Relaxed structures from a DFT study of the asymmetric 48.6° grain boundary (2 -5 0)/(-14 -1 8) (Σ87) in fluorite CoSi2

They can include metastable forms and reference structures, such as a clean host or a free molecule. Learned potentials proposed many of the starting structures, and made any amorphous part.

A form of the boundary (190 Co and 380 Si atoms), relaxed in r2SCAN:
570
Lattice="15.9466 0 0.0046 7.9733 14.3125 0.0164 4.9723 -2.2497 31.549" pbc="T T T"
Si 13.304 7.149 0.008
Si 15.967 7.17 0.05
Si 18.622 7.163 0.049
Co 6.64 11.339 0.24
Co 17.275 11.36 0.229
Co 11.962 11.386 0.312
Si 2.653 1.244 0.533
Si 7.991 1.218 0.499
Si 10.63 1.224 0.503
Si 13.289 1.216 0.459
Si 15.972 1.229 0.468
Si 5.282 1.25 0.54
Co 9.259 5.397 0.694
Co 4.001 5.421 0.757
Co 14.646 5.426 0.752
Si 7.97 9.63 0.997
Si 10.616 9.641 0.996
Si 15.966 9.634 1.046
Si 18.588 9.62 0.973
Si 21.256 9.617 0.96
Si 13.304 9.654 1.009
Co 19.949 13.799 1.224
Co 9.289 13.812 1.25
Co 14.579 13.826 1.262
Si 10.628 3.67 1.408
Si 13.326 3.65 1.398
Si 2.647 3.708 1.505
Si 5.311 3.681 1.501
Si 7.949 3.679 1.495
Si 15.985 3.708 1.511
Co 6.607 7.869 1.67
Co 12.001 7.917 1.731
Co 17.29 7.885 1.792
Si 15.928 12.095 1.948
Si 7.958 12.078 1.985
Si 10.625 12.107 2.025
Si 18.617 12.075 1.951
Si 21.267 12.064 1.983
Si 13.254 12.113 2.065
Co 14.649 1.936 2.173
Co 3.938 1.991 2.322
Co 9.31 1.979 2.283
Si 10.687 6.142 2.305
Si 7.872 6.103 2.364
Si 5.301 6.141 2.49
Si 18.63 6.148 2.494
Si 13.343 6.198 2.466
Si 15.964 6.16 2.496
Co 19.928 10.318 2.697
Co 9.308 10.393 2.782
Co 14.607 10.374 2.765
Si 2.623 0.23 2.99
Si 5.281 0.233 3.016
Si 13.312 0.221 2.954
Si 15.935 0.201 2.972
Si 7.926 0.274 2.972
Si 10.68 0.259 2.953
Co 12.008 4.423 3.076
Co 6.589 4.392 3.305
Co 17.343 4.426 3.326
Si 7.95 8.629 3.347
Si 21.231 8.551 3.42
Si 10.661 8.682 3.408
Si 13.299 8.639 3.495
Si 18.621 8.608 3.482
Si 15.973 8.651 3.489
Co 17.264 12.859 3.65
Co 11.876 12.831 3.841
Co 22.588 12.775 3.761
Si 8.024 2.744 3.949
Si 13.32 2.704 3.85
Si 15.962 2.661 3.883
Co 9.285 6.897 3.915
Si 5.241 2.718 3.992
Si 10.685 2.735 3.959
Si 2.657 2.691 4.137
Co 19.94 6.781 4.291
Co 14.661 6.9 4.348
Si 21.287 10.98 4.419
Si 18.601 11.111 4.376
Si 15.939 11.167 4.425
Si 7.967 11.051 4.514
Si 13.257 11.102 4.481
Si 10.621 5.206 4.62
Si 10.58 11.068 4.614
Co 17.253 0.889 4.742
Co 12.041 1.026 4.742
Co 6.582 1.088 4.781
Si 8.06 5.152 4.822
Si 13.195 5.156 4.848
Si 15.939 5.142 4.864
Si 5.321 5.092 5.1
Co 6.655 9.21 5.122
Si 18.565 5.141 5.191
Co 17.319 9.422 5.249
Co 11.978 9.337 5.307
Si 18.664 13.539 5.301
Si 15.877 13.59 5.334
Si 21.283 13.576 5.449
Si 23.884 13.474 5.5
Si 13.21 13.611 5.501
Co 14.623 3.469 5.603
Si 10.605 7.583 5.604
Si 8.013 7.493 5.711
Si 10.576 13.413 5.705
Co 9.605 3.673 5.909
Si 13.171 7.467 5.901
Si 18.827 7.792 5.872
Si 5.424 7.498 6.012
Si 15.794 7.817 6.04
Co 19.957 11.755 6.123
Si 15.783 1.684 6.225
Co 14.547 11.906 6.2
Si 8.091 1.902 6.255
Si 10.668 1.642 6.389
Si 5.169 1.685 6.42
Co 3.733 3.522 6.36
Si 2.518 1.484 6.493
Co 11.58 5.787 6.529
Co 9.164 11.672 6.531
Si 13.245 1.751 6.588
Si 8.098 9.718 6.709
Si 15.848 10.149 6.695
Co 6.883 5.761 6.755
Co 9.246 -0.019 6.948
Si 21.38 10.001 6.896
Si 18.663 10.043 7.045
Si 13.229 10.112 7.034
Si 13.189 4.169 7.127
Si 10.625 9.86 7.089
Co 14.57 0.067 7.338
Si 15.758 4.499 7.271
Si 9.124 5.557 7.267
Co 4.018 0.042 7.418
Si 5.901 3.858 7.352
Co 9.511 7.846 7.491
Si 21.423 12.347 7.608
Si 18.445 12.56 7.561
Co 17.894 5.037 7.703
Si 17.432 7.223 7.663
Co 20.08 8.357 7.722
Co 12.136 8.091 7.775
Si 13.15 12.45 7.825
Co 8.047 3.584 7.887
Si 15.607 13.22 8.037
Si 24.097 12.985 8.057
Si 10.353 3.282 8.264
Si 16.549 1.049 8.374
Si 18.297 2.972 8.412
Co 23.076 10.893 8.365
Si 5.83 6.906 8.505
Co 15.065 11.086 8.538
Si 8.681 1.414 8.553
Si 19.991 4.892 8.551
Co 4.585 2.58 8.677
Si 12.141 5.545 8.682
Si 14.054 7.138 8.699
Co 10.896 1.058 8.762
Si 8.008 8.839 8.936
Si 9.758 11.229 8.924
Co 12.64 2.927 8.956
Co 14.352 4.871 9.01
Si 15.781 8.951 8.98
Si 13.225 0.737 9.123
Co 8.011 6.641 9.101
Co 12.17 10.723 9.076
Si 17.367 10.968 9.067
Si 11.278 13.003 9.217
Co 17.98 8.736 9.265
Si 5.183 0.517 9.391
Si 19.547 13.25 9.449
Si 6.779 2.578 9.554
Si 14.877 2.737 9.681
Si 16.621 4.573 9.674
Si 10.269 6.764 9.684
Co 21.841 12.866 9.655
Si 8.643 4.584 9.845
Si 18.345 6.459 9.819
Co 7.349 0.31 9.941
Si 12.296 8.545 10.025
Si 20.156 8.475 9.986
Co 17.015 2.293 10.121
Co 10.893 4.47 10.199
Co 20.538 6.184 10.309
Si 22.044 10.596 10.262
Si 14.04 10.421 10.38
Si 15.798 12.433 10.436
Si 23.883 12.502 10.495
Si 9.6 0.155 10.563
Co 8.427 10.305 10.58
Si 17.548 0.185 10.678
Si 3.354 2.076 10.665
Si 11.252 2.183 10.74
Co 14.487 8.224 10.657
Si 5.071 3.998 10.809
Si 13.077 4.185 10.916
Co 18.071 12.226 10.879
Si 6.822 6.023 10.96
Si 14.863 6.016 11.026
Co 3.78 -0.165 11.08
Co 13.499 1.922 11.211
Si 8.639 7.996 11.159
Si 16.73 8.027 11.172
Si 10.568 10.026 11.255
Si 18.467 9.977 11.271
Co 7.272 3.784 11.435
Si 12.285 11.949 11.433
Co 17.075 5.777 11.54
Si 20.302 12.004 11.466
Co 10.875 7.812 11.638
Si 6.017 -0.379 11.717
Si 14.022 -0.293 11.665
Co 20.722 9.743 11.76
Si 7.772 1.587 11.86
Si 15.717 1.628 11.921
Si 9.541 3.623 11.999
Si 17.515 3.559 12.013
Co 14.47 11.723 12.121
Si 19.286 5.53 12.151
Si 11.305 5.599 12.184
Si 21.054 7.479 12.225
Co 16.245 -0.592 12.303
Si 13.088 7.524 12.337
Co 9.985 1.396 12.429
Si 22.934 9.521 12.422
Co 19.732 3.307 12.531
Si 14.942 9.486 12.543
Si 16.714 11.492 12.66
Si 24.678 11.457 12.651
Si 10.463 -0.836 12.83
Co 13.53 5.323 12.775
Co 7.324 7.286 12.824
Si 2.507 -0.85 12.9
Si 4.243 1.094 12.995
Si 12.215 1.128 12.982
Co 17.166 9.27 13.028
Co 10.952 11.227 13.142
Si 5.985 3.082 13.199
Si 13.975 3.098 13.172
Si 7.755 5.065 13.302
Si 15.763 5.071 13.314
Co 20.668 13.207 13.348
Si 17.55 7.029 13.448
Si 9.56 7.057 13.432
Co 6.454 0.869 13.579
Si 11.341 8.993 13.609
Si 19.379 9.019 13.574
Si 21.105 10.966 13.749
Co 16.196 2.857 13.753
Si 13.135 10.982 13.831
Co 9.971 4.839 13.886
Co 19.767 6.789 13.994
Si 22.862 12.947 13.968
Si 14.908 12.966 13.996
Si 8.675 0.629 14.17
Si 16.68 0.648 14.181
Co 13.562 8.758 14.204
Si 10.434 2.613 14.328
Si 18.426 2.601 14.317
Co 23.321 10.72 14.322
Si 20.192 4.56 14.442
Si 12.19 4.565 14.476
Co 17.128 12.723 14.549
Si 21.974 6.539 14.598
Si 14.011 6.551 14.648
Si 7.803 8.5 14.75
Co 18.891 0.386 14.763
Si 15.809 8.522 14.772
Co 12.652 2.342 14.881
Si 9.603 10.477 14.898
Si 17.578 10.493 14.938
Co 6.458 4.33 15.063
Si 11.365 12.453 15.095
Si 19.347 12.458 15.092
Co 16.236 6.306 15.189
Si 5.149 0.13 15.324
Si 13.102 0.121 15.272
Co 10.013 8.256 15.341
Si 6.895 2.107 15.481
Si 14.867 2.1 15.465
Co 19.795 10.231 15.482
Si 8.674 4.085 15.646
Si 16.672 4.09 15.621
Co 13.58 12.218 15.709
Co 15.321 -0.124 15.841
Si 10.447 6.045 15.796
Si 18.454 6.049 15.754
Si 12.23 8.004 15.928
Si 20.228 8.009 15.904
Co 9.106 1.863 16.067
Si 14.034 9.994 16.085
Si 22.006 9.987 16.069
Co 18.889 3.838 16.209
Si 23.753 11.964 16.225
Si 15.799 11.972 16.278
Co 12.666 5.787 16.361
Si 9.555 -0.364 16.458
Si 17.537 -0.359 16.455
Co 22.443 7.764 16.487
Si 11.323 1.601 16.612
Si 19.298 1.617 16.652
Co 16.249 9.752 16.669
Si 13.093 3.572 16.778
Si 21.098 3.594 16.8
Co 10.011 11.708 16.787
Si 14.89 5.542 16.902
Co 11.773 -0.629 17.001
Si 6.927 5.555 16.952
Si 8.709 7.534 17.107
Si 16.711 7.529 17.074
Co 5.581 1.374 17.227
Si 10.475 9.492 17.232
Si 18.468 9.481 17.222
Co 15.34 3.336 17.345
Si 12.222 11.446 17.369
Si 20.226 11.465 17.38
Si 6.04 -0.853 17.581
Si 13.993 -0.872 17.554
Co 9.134 5.305 17.556
Si 15.766 1.111 17.719
Co 18.93 7.255 17.664
Si 7.796 1.128 17.801
Co 12.706 9.237 17.797
Si 17.56 3.101 17.941
Si 9.523 3.075 17.976
Co 22.448 11.225 17.971
Si 19.341 5.037 18.118
Si 11.351 5.065 18.102
Co 8.233 -1.114 18.202
Si 13.139 7.023 18.236
Si 21.146 7.029 18.247
Co 17.949 0.867 18.408
Si 14.926 8.995 18.378
Si 22.917 9.012 18.351
Co 11.735 2.824 18.522
Si 16.686 10.966 18.568
Si 24.659 10.999 18.555
Si 26.395 12.944 18.65
Co 21.577 4.807 18.726
Si 18.438 12.93 18.72
Co 15.371 6.771 18.775
Si 4.223 0.637 18.899
Si 12.187 0.602 18.89
Si 13.959 2.608 19.007
Co 9.169 8.787 19.018
Si 5.967 2.573 19.127
Co 18.916 10.698 19.121
Si 15.813 4.57 19.213
Co 12.657 12.685 19.247
Si 7.847 4.615 19.324
Co 14.432 0.371 19.428
Si 17.596 6.495 19.365
Si 9.616 6.563 19.399
Si 11.387 8.535 19.536
Si 19.36 8.471 19.551
Si 13.184 10.466 19.629
Si 21.129 10.507 19.69
Co 8.179 2.351 19.79
Si 22.884 12.473 19.833
Co 18.026 4.281 19.912
Si 14.88 12.387 19.885
Co 11.826 6.317 20.009
Si 8.6 0.09 20.084
Si 16.616 0.145 20.116
Co 21.629 8.31 20.115
Si 10.434 2.116 20.278
Si 18.333 2.068 20.295
Co 15.403 10.172 20.339
Si 12.171 4.067 20.377
Si 20.263 4.098 20.391
Si 14.038 6.078 20.524
Co 25.122 12.259 20.47
Si 22.079 6.071 20.59
Si 15.824 7.909 20.634
Co 10.831 -0.132 20.67
Si 23.83 8.096 20.741
Si 17.65 9.911 20.81
Co 14.414 3.87 20.893
Si 25.548 10.018 20.885
Si 11.353 11.909 20.872
Co 20.474 1.789 20.97
Si 19.302 11.938 20.986
Si 5.019 -0.409 21.055
Si 13.103 -0.339 21.114
Si 14.862 1.673 21.169
Co 8.364 5.91 21.241
Si 6.857 1.497 21.287
Co 18.009 7.624 21.351
Co 11.886 9.801 21.429
Si 16.605 3.549 21.525
Si 8.746 3.619 21.564
Co 21.553 11.784 21.609
Si 10.557 5.635 21.731
Si 20.259 7.51 21.705
Co 7.061 -0.772 21.894
Si 18.633 5.33 21.866
Si 12.28 7.521 21.876
Si 14.025 9.357 21.869
Si 22.122 9.516 21.996
Si 9.355 -1.156 22.101
Si 23.718 11.577 22.159
Si 17.623 -0.91 22.333
Co 10.921 3.358 22.285
Co 20.89 5.453 22.448
Si 15.676 11.357 22.426
Si 11.535 1.126 22.482
Co 16.731 1.371 22.474
Co 14.55 7.223 22.54
Si 19.144 0.865 22.626
Si 13.12 3.143 22.57
Si 20.894 3.255 22.614
Co 16.261 9.167 22.593
Co 18.005 11.035 22.788
Si 14.847 4.956 22.85
Si 16.761 6.549 22.868
Co 24.316 9.514 22.873
Co 13.836 1.008 23.012
Si 23.071 5.188 23.045
Si 8.911 7.201 22.999
Si 20.221 10.68 22.997
Si 10.604 9.122 23.138
Co 5.825 1.2 23.185
Si 12.352 11.045 23.176
Si 18.548 8.812 23.286
Si 13.294 -1.126 23.512
Si 4.804 -0.891 23.493
Si 15.751 -0.356 23.725
Co 20.854 8.51 23.663
Co 8.821 3.737 23.828
Co 16.765 4.003 23.775
Co 11.008 7.057 23.847
Si 7.478 -0.253 23.942
Si 11.469 4.871 23.887
Si 10.456 -0.466 23.989
Co 19.39 4.248 24.058
Co 24.884 12.052 24.132
Si 23 8.236 24.198
Co 14.331 12.027 24.211
Si 19.777 6.537 24.283
Si 13.144 7.595 24.279
Si 15.712 7.925 24.423
Si 15.672 1.982 24.516
Si 10.238 2.051 24.505
Si 18.277 2.234 24.461
Co 19.656 12.112 24.602
Si 7.521 2.093 24.654
Si 20.804 2.376 24.841
Co 22.019 6.333 24.794
Si 13.053 1.944 24.855
Co 19.737 0.422 25.019
Co 17.322 6.306 25.02
Si 15.656 10.343 24.962
Si 23.732 10.409 25.13
Si 26.383 10.609 25.057
Co 25.169 8.571 25.19
Si 18.233 10.452 25.16
Co 14.354 0.188 25.35
Si 20.811 10.191 25.295
Si 13.118 10.409 25.324
Co 8.944 0.338 25.427
Si 13.107 4.277 25.509
Si 23.477 4.596 25.537
Si 15.73 4.627 25.649
Co 19.296 8.421 25.64
Si 10.074 4.302 25.678
Si 18.326 -1.319 25.844
Si 20.889 4.601 25.839
Si 18.296 4.51 25.946
Co 14.278 8.625 25.947
Si 15.691 -1.518 26.049
Si 5.017 -1.38 26.05
Si 7.618 -1.482 26.101
Si 13.024 -1.497 26.216
Si 10.238 -1.446 26.249
Co 16.924 2.757 26.243
Co 11.583 2.672 26.301
Co 22.246 2.884 26.427
Si 10.337 6.953 26.358
Si 23.58 7.002 26.45
Si 15.706 6.937 26.702
Si 20.841 6.942 26.727
Si 12.962 6.952 26.686
Co 22.32 11.005 26.768
Co 16.861 11.068 26.808
Co 11.648 11.205 26.808
Si 18.321 1.026 26.936
Si 18.281 6.888 26.93
Si 20.934 1.043 27.036
Si 12.963 0.926 27.125
Si 15.644 0.992 27.069
Si 7.614 1.114 27.131
Si 10.301 0.983 27.174
Co 14.24 5.193 27.201
Co 8.962 5.312 27.259
Si 26.245 9.403 27.413
Co 19.617 5.197 27.635
Si 20.878 9.35 27.601
Si 18.216 9.358 27.591
Si 23.66 9.376 27.557
Co 17.025 -0.737 27.708
Si 12.939 9.432 27.667
Si 15.581 9.39 27.7
Co 6.313 -0.681 27.789
Co 11.637 -0.765 27.9
Si 12.928 3.443 28.06
Si 18.241 3.412 28.142
Si 7.67 3.543 28.13
Si 10.281 3.486 28.068
Si 15.602 3.455 28.055
Si 20.951 3.464 28.203
Co 11.558 7.668 28.224
Co 22.312 7.702 28.245
Co 16.894 7.671 28.473
Si 23.621 11.861 28.534
Si 18.222 11.835 28.596
Si 20.976 11.82 28.578
Si 12.966 11.893 28.577
Si 15.59 11.873 28.596
Si 26.278 11.864 28.56
Co 14.294 1.72 28.785
Co 19.593 1.701 28.768
Co 8.973 1.775 28.853
Si 10.271 5.946 29.056
Si 12.938 5.934 29.054
Si 15.559 5.896 29.084
Si 23.6 5.953 29.06
Si 18.214 5.952 29.245
Si 21.029 5.991 29.185
Co 24.963 10.103 29.228
Co 19.591 10.114 29.267
Co 14.253 10.158 29.376
Si 15.647 -0.019 29.485
Si 18.277 -0.014 29.525
Si 7.634 0.03 29.566
Si 10.284 0.019 29.598
Si 12.974 -0.001 29.602
Si 20.943 0.015 29.565
Co 11.612 4.209 29.758
Co 16.901 4.177 29.819
Co 22.294 4.225 29.88
Si 12.917 8.386 30.038
Si 23.591 8.413 30.049
Si 26.254 8.386 30.045
Si 18.273 8.423 30.141
Si 20.952 8.414 30.055
Si 15.576 8.443 30.152
Co 8.952 -1.705 30.326
Co 14.323 -1.732 30.288
Co 19.612 -1.718 30.299
Si 15.597 2.44 30.541
Si 12.935 2.46 30.504
Si 7.646 2.476 30.59
Si 10.313 2.474 30.577
Si 18.286 2.453 30.554
Si 20.931 2.464 30.553
Co 14.255 6.668 30.798
Co 24.9 6.673 30.793
Co 19.642 6.697 30.856
Si 23.62 10.844 31.01
Si 18.272 10.87 31.047
Si 26.249 10.85 31.017
Si 12.929 10.864 31.082
Si 15.612 10.878 31.091
Si 20.91 10.876 31.05
Co 16.939 0.708 31.238
Co 11.626 0.734 31.321
Co 22.261 0.755 31.31
Si 10.279 4.931 31.501
Si 12.934 4.924 31.5
Si 15.597 4.945 31.542
